Relaxed surfaces of NaFSr6O6 (R-3)

Miller indices refer to the conventional cell with roughly a = 9.6 Å, c = 8.8 Å. A slab's termination, or an adsorbate's site, needn't be the most stable one. Unless it was free, the lattice is the bulk crystal's, which may come from another functional.

A (3-2-12) slab (5 F, 5 Na, 30 O and 30 Sr atoms), relaxed in PBEsol:
70
Lattice="8.0807 0 0 -1.5716 11.2795 0 0 0 25.8248" pbc="T T F"
Sr 7.17 5.582 7.681
Sr 5.706 0.963 7.841
Sr 2.409 7.052 7.783
F 3.275 9.681 7.807
O 6.468 11.278 7.825
O 3.225 1.487 7.915
Sr 0.863 2.465 7.876
O 6.544 3.227 7.926
O 4.883 6.549 7.914
O 0.016 8.043 7.882
Sr 5.773 8.862 7.904
Sr 0.7 10.532 7.862
Na 4.089 3.986 7.983
O 1.446 4.883 7.953
O 2.448 7.258 10.189
Na 8.065 0.043 10.315
O 5.579 0.834 10.316
Sr 3.201 1.609 10.286
F 7.27 5.647 10.328
O 5.682 8.763 10.326
O 0.941 10.431 10.302
O 0.844 2.513 10.377
Sr 6.442 3.136 10.362
Sr 1.726 4.82 10.407
Sr 4.758 6.443 10.353
Sr 0.102 8.121 10.355
Sr 3.309 9.691 10.412
O 4.056 4.022 10.504
Sr 5.679 8.859 12.771
Sr 5.787 0.803 12.921
F 3.255 1.619 12.912
Sr 0.722 2.436 12.904
O 6.493 3.243 12.852
O 4.975 6.444 12.935
Na 2.469 7.259 12.912
O -0.038 8.074 12.89
O 3.314 9.765 12.872
Sr 0.805 10.374 12.852
Sr 4.133 4.144 12.973
O 1.624 4.753 12.953
O -1.555 11.275 12.972
Sr -0.741 5.659 13.053
O 0.882 10.496 15.321
O 5.665 0.726 15.448
Sr 1.629 4.827 15.413
Sr 3.211 9.698 15.418
Sr 0.067 0.103 15.463
Sr 3.308 1.629 15.539
O 0.93 2.404 15.509
Na 6.525 3.196 15.509
O 3.997 4.087 15.523
O -0.744 5.755 15.499
Sr 4.836 6.397 15.47
Sr 0.18 8.075 15.472
F 5.748 8.871 15.497
O 2.49 7.26 15.636
Na 0.849 10.532 17.842
O 8.045 0.011 17.899
Sr 5.646 0.773 17.948
O 3.284 1.751 17.91
Sr 7.246 5.656 17.921
O 4.921 6.475 17.943
O 0.054 7.969 17.91
O 3.492 9.635 17.872
Sr 0.803 2.275 17.983
O 6.55 3.24 18
Sr 4.237 3.986 17.963
F 1.662 4.837 18.018
Sr 2.529 7.466 18.042
Sr 5.849 8.936 18.144
